Relaxed structures: Fm-3m HfB12(110) on Fd-3m Y2Ti2O7(110)

2 cells of HfB12(110) on 1 of Y2Ti2O7(110), with [001] along [1-10]; the film is strained by −3.2% and −3.2% in the plane and +1.0% along its normal. The learned potential PET-MAD placed the film on the substrate, for up to three pairs of terminations. DFT then relaxed up to 6 Å on each side of the interface, with the rest of the substrate held and the rest of the film rigid, and the same atoms of each slab alone.

The interface (96 B, 8 Hf, 84 O, 24 Ti and 24 Y atoms), relaxed in r2SCAN+rVV10:
236
Lattice="7.1271 0 0 0 10.0793 0 0 0 48" pbc="T T F"
O 2 2.576 7.081
O 5.124 2.575 7.078
Ti 3.562 3.559 7.434
Y 7.125 4.025 7.399
O 2.16 5.068 7.615
O 4.972 5.071 7.616
O 0.002 5.932 8.701
O 3.562 0.152 9.023
O 3.564 7.019 9.013
O 0 9.928 8.973
Y 1.793 1.359 9.056
Y 5.333 1.358 9.056
O 7.126 2.785 9.094
Ti 1.869 6.147 9.107
Ti 5.257 6.149 9.105
O 3.563 3.017 9.15
O 1.45 7.645 10.367
O 5.677 7.645 10.367
O 2 5.03 10.538
O 5.125 5.031 10.536
Ti 0 8.946 10.536
Y 3.565 8.757 10.556
Ti 3.565 3.728 11.01
Y 0.001 3.649 11.052
O 1.444 0.04 11.168
O 5.68 0.04 11.165
O 2.118 2.55 11.212
O 5.009 2.55 11.213
Ti 1.795 1.181 12.646
Ti 5.347 1.183 12.647
O 3.563 4.652 12.608
Y 5.402 6.449 12.613
Y 1.722 6.451 12.611
O 3.562 7.64 12.551
O 7.126 8.039 12.614
O 3.566 0.519 12.677
O 0 2.076 12.659
O 7.125 5.097 12.665
O 1.461 0 14.091
O 5.666 0 14.091
O 2.103 2.52 14.091
O 5.024 2.52 14.091
Y 0 3.78 14.412
Ti 3.564 3.78 14.412
Ti 0 8.819 14.412
Y 3.564 8.819 14.412
O 2.103 5.04 14.733
O 5.024 5.04 14.733
O 1.461 7.559 14.733
O 5.666 7.559 14.733
O 3.564 0 16.194
Y 1.782 1.26 16.194
Y 5.345 1.26 16.194
O 0 2.52 16.194
O 3.564 2.974 16.194
O 0 5.494 16.194
Ti 1.782 6.3 16.194
Ti 5.345 6.3 16.194
O 3.564 7.106 16.194
O 0 9.625 16.194
O 2.103 5.04 17.655
O 5.024 5.04 17.655
O 1.461 7.559 17.655
O 5.666 7.559 17.655
Y 0 3.78 17.976
Ti 3.564 3.78 17.976
Ti 0 8.819 17.976
Y 3.564 8.819 17.976
O 1.461 0 18.297
O 5.666 0 18.297
O 2.103 2.52 18.297
O 5.024 2.52 18.297
O 3.564 0.454 19.757
Ti 1.782 1.26 19.757
Ti 5.345 1.26 19.757
O 0 2.066 19.757
O 3.564 4.586 19.757
O 0 5.04 19.757
Y 1.782 6.3 19.757
Y 5.345 6.3 19.757
O 3.564 7.559 19.757
O 0 8.013 19.757
O 1.461 0 21.218
O 5.666 0 21.218
O 2.103 2.52 21.218
O 5.024 2.52 21.218
Y 0 3.78 21.539
Ti 3.564 3.78 21.539
Ti 0 8.819 21.539
Y 3.564 8.819 21.539
O 2.103 5.04 21.86
O 5.024 5.04 21.86
O 1.461 7.559 21.86
O 5.666 7.559 21.86
O 3.562 0.036 23.275
Y 1.817 1.345 23.259
Y 5.321 1.335 23.263
O 3.577 2.975 23.33
O 0.002 5.558 23.264
Ti 1.764 6.25 23.286
Ti 5.356 6.255 23.274
O 3.558 7.111 23.302
O 0.005 9.672 23.345
O 0.003 2.579 23.381
O 2.121 5.034 24.74
O 5.679 7.565 24.717
O 5.051 5.046 24.765
O 1.449 7.553 24.797
Y 3.564 8.695 24.94
Ti 7.113 8.726 25.058
Y 0.01 3.71 25.349
Ti 3.586 3.962 25.323
O 5.526 0.012 25.378
O 1.598 10.056 25.426
O 2.133 2.587 25.564
O 5.025 2.596 25.598
Ti 1.765 1.198 26.735
Ti 5.396 1.177 26.747
O 0.032 5.202 26.836
Y 5.378 6.363 26.836
O 3.637 7.762 26.842
O 6.947 8.197 26.831
O 0.017 1.925 26.878
O 3.584 4.875 26.91
Y 1.832 6.343 26.854
O 3.586 0.8 27.22
O 5.784 0.125 28.479
O 1.409 0.198 28.468
O 1.617 7.655 28.635
Ti 0.113 8.649 28.741
Y 3.551 8.984 28.666
O 5.508 7.49 28.99
B 1.431 0.34 29.881
B 5.886 0.31 29.879
B 1.402 5.226 30.217
B 4.912 6.902 30.175
B 7.098 4.547 30.65
B 5.431 5.334 30.717
B 0.129 9.525 30.677
B 2.69 1.167 30.786
B 4.744 1.203 30.793
B 2.571 6.242 30.783
B 3.718 2.733 31.08
B 3.89 4.511 31.09
B 3.733 7.872 31.051
B 3.723 9.751 31.201
Hf 0.141 1.474 31.809
Hf 0.219 6.508 31.854
B 5.005 7.171 32.154
B 2.516 2.135 32.266
B 4.947 2.154 32.274
B 0.186 4.05 32.321
B 2.605 7.192 32.255
B 2.853 5.441 32.384
B 4.781 5.413 32.444
B 0.187 9.12 32.351
B 2.76 0.455 32.48
B 4.716 0.452 32.483
B 1.391 3.022 33.16
B 6.105 3.017 33.188
B 1.423 8.06 33.17
B 6.083 8.058 33.166
B 1.565 4.718 33.281
B 3.823 6.55 33.317
B 1.538 9.756 33.314
B 5.96 9.759 33.316
B 3.748 1.553 33.382
B 5.989 4.699 33.364
B 0.19 0.534 34.051
B 0.194 2.182 34.117
B 0.217 5.582 34.056
B 0.2 7.232 34.112
Hf 3.78 3.979 34.432
Hf 3.772 9.003 34.442
B 3.777 1.451 35.03
B 1.412 3.07 34.997
B 6.118 3.081 35.02
B 1.421 4.809 35.047
B 3.791 6.489 35.005
B 1.417 8.121 35
B 6.117 8.111 35.022
B 6.141 4.82 35.099
B 6.118 9.85 35.078
B 1.404 9.859 35.061
B 2.57 0.572 35.903
B 4.979 0.577 35.947
B 2.575 2.303 35.9
B 4.976 2.296 35.946
B 0.207 3.953 35.947
B 2.57 5.611 35.903
B 4.979 5.617 35.947
B 2.575 7.343 35.9
B 4.976 7.336 35.946
B 0.207 8.992 35.947
Hf 0.229 1.439 36.622
Hf 0.229 6.478 36.622
B 3.766 3.143 36.844
B 3.766 4.774 36.844
B 3.766 8.183 36.844
B 3.766 9.814 36.844
B 0.179 3.95 37.604
B 0.179 8.989 37.604
B 2.493 0.582 37.674
B 2.497 2.295 37.676
B 2.493 5.622 37.674
B 2.497 7.335 37.676
B 4.994 0.578 37.784
B 4.989 2.298 37.787
B 4.994 5.618 37.784
B 4.989 7.337 37.787
B 1.265 4.869 38.549
B 1.265 9.909 38.549
B 1.272 3.046 38.552
B 6.214 3.084 38.624
B 6.223 4.831 38.62
B 1.272 8.085 38.552
B 6.214 8.124 38.624
B 6.223 9.871 38.62
B 3.716 1.433 38.685
B 3.716 6.473 38.685
Hf 3.697 3.961 39.124
Hf 3.697 9.001 39.124
B 0.124 0.459 39.939
B 0.123 2.413 39.938
B 0.124 5.499 39.939
B 0.123 7.452 39.938
B 6.081 3.959 40.145
B 6.081 8.999 40.145
B 2.719 1.432 40.159
B 2.719 6.472 40.159
B 1.753 2.99 40.323
B 1.755 4.921 40.32
B 1.753 8.03 40.323
B 1.755 9.961 40.32
B 0.424 3.955 40.905
B 0.424 8.994 40.905

The strained slab of Fm-3m HfB12(110) alone (96 B and 8 Hf atoms), relaxed in r2SCAN+rVV10:
104
Lattice="7.1271 0 0 0 10.0793 0 0 0 24" pbc="T T F"
B 4.031 1.401 6.615
B 4.031 6.44 6.615
B 5.365 0.435 7.177
B 5.365 2.365 7.178
B 5.365 5.474 7.177
B 5.365 7.405 7.178
B 2.556 1.401 7.335
B 2.556 6.441 7.335
B 6.357 3.92 7.36
B 6.357 8.959 7.36
B 3.736 2.966 7.547
B 3.735 4.876 7.546
B 3.736 8.006 7.547
B 3.735 9.916 7.546
Hf 0.24 1.402 8.356
Hf 0.24 6.442 8.356
B 0.195 3.92 8.834
B 0.195 8.96 8.834
B 2.704 0.523 8.865
B 4.875 0.487 8.945
B 2.709 2.28 8.866
B 4.868 2.319 8.947
B 4.875 5.527 8.945
B 2.704 5.563 8.865
B 2.709 7.32 8.866
B 4.868 7.359 8.947
B 1.472 3.059 9.719
B 1.469 4.785 9.719
B 1.472 8.099 9.719
B 1.469 9.824 9.719
B 6.082 3.062 9.817
B 6.086 4.783 9.817
B 6.082 8.102 9.817
B 6.086 9.823 9.817
B 3.806 1.398 9.884
B 3.806 6.437 9.884
B 0.239 0.591 10.656
B 0.238 2.216 10.655
B 0.239 5.631 10.656
B 0.238 7.255 10.655
Hf 3.863 3.923 10.928
Hf 3.863 8.963 10.928
B 3.823 1.399 11.548
B 1.465 3.056 11.538
B 1.462 4.788 11.54
B 3.823 6.439 11.548
B 1.465 8.096 11.538
B 1.462 9.828 11.54
B 6.153 3.06 11.596
B 6.157 4.784 11.598
B 6.153 8.099 11.596
B 6.157 9.823 11.598
B 2.612 0.537 12.423
B 2.617 2.268 12.42
B 2.612 5.577 12.423
B 2.617 7.308 12.42
B 5.021 0.542 12.467
B 5.018 2.262 12.466
B 0.249 3.918 12.467
B 5.021 5.582 12.467
B 5.018 7.301 12.466
B 0.249 8.958 12.467
Hf 0.271 1.404 13.141
Hf 0.271 6.444 13.141
B 3.808 3.109 13.363
B 3.808 4.739 13.363
B 3.808 8.149 13.363
B 3.808 9.779 13.363
B 0.221 3.915 14.124
B 0.221 8.955 14.124
B 2.535 0.548 14.194
B 2.539 2.261 14.196
B 2.535 5.587 14.194
B 2.539 7.3 14.196
B 5.036 0.543 14.304
B 5.031 2.263 14.306
B 5.036 5.583 14.304
B 5.031 7.303 14.306
B 1.313 3.011 15.072
B 6.256 3.05 15.144
B 1.307 4.835 15.069
B 6.265 4.797 15.139
B 1.313 8.051 15.072
B 6.256 8.089 15.144
B 6.265 9.836 15.139
B 1.307 9.874 15.069
B 3.758 1.399 15.205
B 3.758 6.438 15.205
Hf 3.739 3.926 15.643
Hf 3.739 8.966 15.643
B 0.166 0.424 16.459
B 0.166 2.378 16.458
B 0.166 5.464 16.459
B 0.166 7.418 16.458
B 2.761 1.398 16.679
B 6.123 3.925 16.665
B 2.761 6.437 16.679
B 6.123 8.964 16.665
B 1.795 2.956 16.843
B 1.797 4.887 16.84
B 1.795 7.995 16.843
B 1.797 9.926 16.84
B 0.466 3.92 17.424
B 0.466 8.96 17.424
